Relaxed structures: Fm-3m RbH(110) on I-42d CuGaS2(110)

3 cells of RbH(110) on 2 of CuGaS2(110), with [1-1-2] along [1-10]; the film is strained by +2.8% and +1.3% in the plane and −0.9% along its normal. The learned potential PET-MAD placed the film on the substrate, for up to three pairs of terminations. DFT then relaxed up to 6 Å on each side of the interface, with the rest of the substrate held and the rest of the film rigid, and the same atoms of each slab alone.

The interface (24 Cu, 24 Ga, 27 H, 27 Rb and 48 S atoms), relaxed in r2SCAN+rVV10:
150
Lattice="4.3727 6.0972 0 -8.5019 6.0972 0 0 0 53.76" pbc="T T F"
S -3.189 2.337 7.153
S -5.254 8.434 7.153
S -7.486 5.406 7.477
S -1.048 5.406 7.477
Cu -1.369 3.237 8.007
Ga -5.573 6.471 7.998
Ga 0.864 6.471 7.998
Cu -3.434 9.334 8.007
Cu -6.149 8.968 9.175
Cu 0.289 8.968 9.175
S 0.088 2.283 9.385
S -4.242 5.25 9.353
S 2.195 5.25 9.353
Ga -2.126 6.092 9.35
Ga 4.312 6.092 9.35
S -1.976 8.38 9.385
S -3.174 2.287 11.219
Ga -1.013 3.061 11.229
S -7.455 5.346 11.236
S -1.018 5.346 11.236
Cu -5.294 6.093 11.214
Cu 1.143 6.093 11.214
S -5.239 8.384 11.219
Ga -3.078 9.158 11.229
Cu 0 0 13.105
S 0.029 2.285 13.107
Ga -4.251 3.049 13.105
Ga 2.186 3.049 13.105
S -4.22 5.337 13.103
S 2.218 5.337 13.103
Cu -2.065 6.097 13.105
S -2.035 8.382 13.107
S -3.187 2.288 14.983
Cu -1.032 3.049 14.981
S -1.003 5.334 14.979
Ga -5.283 6.097 14.981
Ga 1.154 6.097 14.981
S -5.252 8.385 14.983
Cu -3.097 9.146 14.981
S -3.067 11.431 14.979
Ga 0 0 16.857
S 0.031 2.288 16.855
Cu -4.251 3.049 16.857
Cu 2.186 3.049 16.857
S -4.221 5.334 16.858
S 2.216 5.334 16.858
Ga -2.065 6.097 16.857
S -2.033 8.385 16.855
Ga -1.032 3.049 18.733
S -7.438 5.337 18.734
S -1.001 5.337 18.734
Cu -5.283 6.097 18.733
Cu 1.154 6.097 18.733
S -5.254 8.382 18.731
S 1.183 8.382 18.731
Ga -3.097 9.146 18.733
Cu 0 0 20.608
S 0.029 2.285 20.61
Ga -4.251 3.049 20.608
Ga 2.186 3.049 20.608
S -4.22 5.337 20.607
S 2.218 5.337 20.607
Cu -2.065 6.097 20.608
S -2.035 8.382 20.61
S -3.187 2.288 22.486
Cu -1.032 3.049 22.484
S -1.003 5.334 22.482
Ga -5.283 6.097 22.484
Ga 1.154 6.097 22.484
S -5.252 8.385 22.486
Cu -3.097 9.146 22.484
S -3.067 11.431 22.482
Ga -0.002 0.005 24.349
S 0.037 2.291 24.334
Ga -2.063 6.12 24.339
S -2.023 8.401 24.324
Cu -4.249 3.076 24.355
Cu 2.184 3.065 24.364
S 2.21 5.343 24.39
S -4.222 5.353 24.39
Ga -1.059 3.049 26.194
S -7.39 5.328 26.213
S -0.967 5.342 26.209
S -5.274 8.354 26.223
S 1.172 8.371 26.209
Ga -3.125 9.119 26.197
Cu -5.171 6.045 26.415
Cu 1.281 6.072 26.407
Cu -2.718 6.151 27.39
Cu 3.916 6.269 27.506
S -2.097 8.273 28.026
S 0.011 2.321 28.073
Ga -6.277 9.128 28.142
Ga 0.087 9.096 28.109
S 2.159 5.277 28.389
S -4.415 5.231 28.458
H 0.704 8.356 29.353
H -5.647 8.465 29.441
Rb -0.904 5.473 29.761
Rb -3.113 10.612 29.934
Rb -1.458 1.487 30.754
H 0.409 6.758 31.559
Rb -5.053 7.134 32.033
H -2.623 8.612 32.044
Rb -4.155 3.182 32.129
H -1.074 3.845 32.17
H -8.035 6.122 32.18
Rb 1.837 4.75 32.374
Rb -1.409 6.222 33.951
H -4.454 5.201 34.093
H -5.793 9.022 34.222
H 1.475 7.083 34.346
Rb -2.978 10.248 34.324
Rb -0.192 2.008 34.358
Rb -3.662 3.078 36.323
H -0.787 4.095 36.323
Rb 2.087 5.111 36.323
H -7.913 6.127 36.323
Rb -5.038 7.143 36.323
H -2.164 8.159 36.323
Rb -0.099 2.062 38.411
H -4.35 5.111 38.411
Rb -1.476 6.127 38.411
H 1.399 7.143 38.411
H -5.726 9.176 38.411
Rb -2.852 10.192 38.411
Rb -3.662 3.078 40.499
H -0.787 4.095 40.499
Rb 2.087 5.111 40.499
H -7.913 6.127 40.499
Rb -5.038 7.143 40.499
H -2.164 8.159 40.499
H -4.353 5.11 42.498
H 1.397 7.142 42.498
H -5.729 9.175 42.498
Rb -0.104 2.065 42.572
Rb -1.48 6.13 42.572
Rb -2.857 10.195 42.572
Rb -3.659 3.087 44.637
Rb 2.09 5.119 44.637
Rb -5.036 7.152 44.637
H -0.787 4.094 44.739
H -7.913 6.126 44.739
H -2.164 8.158 44.739
H -4.346 5.122 46.507
H 1.403 7.155 46.507
H -5.723 9.187 46.507
Rb -0.094 2.066 46.662
Rb -1.471 6.13 46.662
Rb -2.847 10.195 46.662

The strained slab of Fm-3m RbH(110) alone (27 H and 27 Rb atoms), relaxed in r2SCAN+rVV10:
54
Lattice="4.3727 6.0972 0 -8.5019 6.0972 0 0 0 30.24" pbc="T T F"
Rb -0.087 2.066 6.868
Rb -1.464 6.131 6.868
Rb -2.84 10.195 6.868
H -4.342 5.121 7.022
H 1.407 7.153 7.022
H -5.719 9.185 7.022
H -0.78 4.093 8.791
H -7.905 6.126 8.791
H -2.156 8.158 8.791
Rb -3.652 3.086 8.894
Rb 2.098 5.118 8.894
Rb -5.028 7.151 8.894
Rb -0.087 2.068 10.961
H -4.34 5.111 11.031
Rb -1.464 6.133 10.961
H 1.409 7.143 11.031
H -5.717 9.176 11.031
Rb -2.84 10.198 10.961
Rb -3.648 3.082 13.034
H -0.774 4.098 13.034
Rb 2.101 5.114 13.034
H -7.899 6.13 13.034
Rb -5.025 7.146 13.034
H -2.15 8.163 13.034
Rb -0.085 2.065 15.121
H -4.336 5.114 15.121
Rb -1.462 6.13 15.121
H 1.413 7.146 15.121
H -5.713 9.179 15.121
Rb -2.838 10.195 15.121
Rb -3.648 3.082 17.209
H -0.774 4.098 17.209
Rb 2.101 5.114 17.209
H -7.899 6.13 17.209
Rb -5.025 7.146 17.209
H -2.15 8.163 17.209
H -4.339 5.113 19.208
H 1.41 7.145 19.208
H -5.715 9.178 19.208
Rb -0.09 2.068 19.282
Rb -1.466 6.133 19.282
Rb -2.843 10.198 19.282
Rb -3.646 3.09 21.347
Rb 2.103 5.122 21.347
Rb -5.022 7.155 21.347
H -0.773 4.097 21.45
H -7.899 6.129 21.45
H -2.15 8.162 21.45
H -4.333 5.126 23.217
H 1.416 7.158 23.217
H -5.709 9.19 23.217
Rb -0.08 2.069 23.372
Rb -1.457 6.134 23.372
Rb -2.833 10.198 23.372
